Relaxed surfaces of Sc5TeSe5 (C2/m)

Miller indices refer to the conventional cell with roughly a = 12.3 Å, b = 5.6 Å, c = 7.8 Å, beta = 108.0°. A slab's termination, or an adsorbate's site, needn't be the most stable one. Unless it was free, the lattice is the bulk crystal's, which may come from another functional.

A (010) slab (20 Sc, 20 Se and 4 Te atoms), relaxed in r2SCAN:
44
Lattice="7.8 0 0 3.806 11.6685 0 0 0 23.216" pbc="T T F"
Te 1.903 5.834 6.966
Se 5.803 5.834 7.248
Se 1.853 2.03 7.416
Se 5.869 1.964 7.408
Se 9.753 9.639 7.416
Se 5.737 9.704 7.408
Sc 0 0 7.606
Sc 3.946 3.825 7.701
Sc 7.68 3.884 7.742
Sc 3.926 7.784 7.742
Sc 7.66 7.843 7.701
Sc 1.903 5.834 10.013
Se 3.9 0 10.182
Sc 2.085 1.952 10.154
Sc 5.693 1.996 10.193
Sc 5.913 9.673 10.193
Sc 9.521 9.717 10.154
Te 0 0 10.332
Se 7.793 3.848 10.312
Se 3.901 3.978 10.277
Se 7.705 7.691 10.277
Se 3.813 7.821 10.312
Se 5.802 1.857 12.939
Se 1.91 1.987 12.904
Te 1.903 5.834 12.884
Se 9.696 9.682 12.904
Se 5.804 9.812 12.939
Sc 4.01 3.838 13.023
Se 5.803 5.834 13.034
Sc 7.596 7.83 13.023
Sc 7.618 3.883 13.062
Sc 3.988 7.786 13.062
Sc 0 0 13.203
Sc 2.023 1.95 15.474
Sc 5.757 2.009 15.515
Sc 5.849 9.66 15.515
Sc 9.583 9.719 15.474
Sc 1.903 5.834 15.61
Se 7.85 3.804 15.8
Se 3.834 3.87 15.808
Se 7.772 7.799 15.808
Se 3.756 7.864 15.8
Se 3.9 0 15.968
Te 0 0 16.25

A (20-1) slab (10 Sc, 10 Se and 2 Te atoms), relaxed in r2SCAN with the first 11 atoms held:
22
Lattice="5.544 0 0 2.772 8.2954 0 0 0 23.2957" pbc="T T F"
Sc 5.544 8.191 10.145
Se 5.544 0.065 10.23
Se 2.772 2.686 10.275
Se 5.544 5.523 10.252
Sc 5.544 2.855 10.36
Sc 5.544 5.399 12.939
Se 2.772 5.559 12.936
Sc 0 0 12.995
Te 2.772 0 12.995
Se 5.544 2.737 13.054
Sc 2.772 2.897 13.051
Te 5.544 2.724 7.06
Se 2.772 5.508 7.216
Se 5.544 8.29 7.358
Sc 2.772 2.813 7.722
Sc 5.544 5.6 7.724
Sc 2.772 8.122 7.698
Sc 2.772 5.422 15.554
Sc 2.772 0.138 15.718
Se 2.772 2.803 15.751
Se 5.544 5.686 15.755
Se 2.772 8.132 15.818
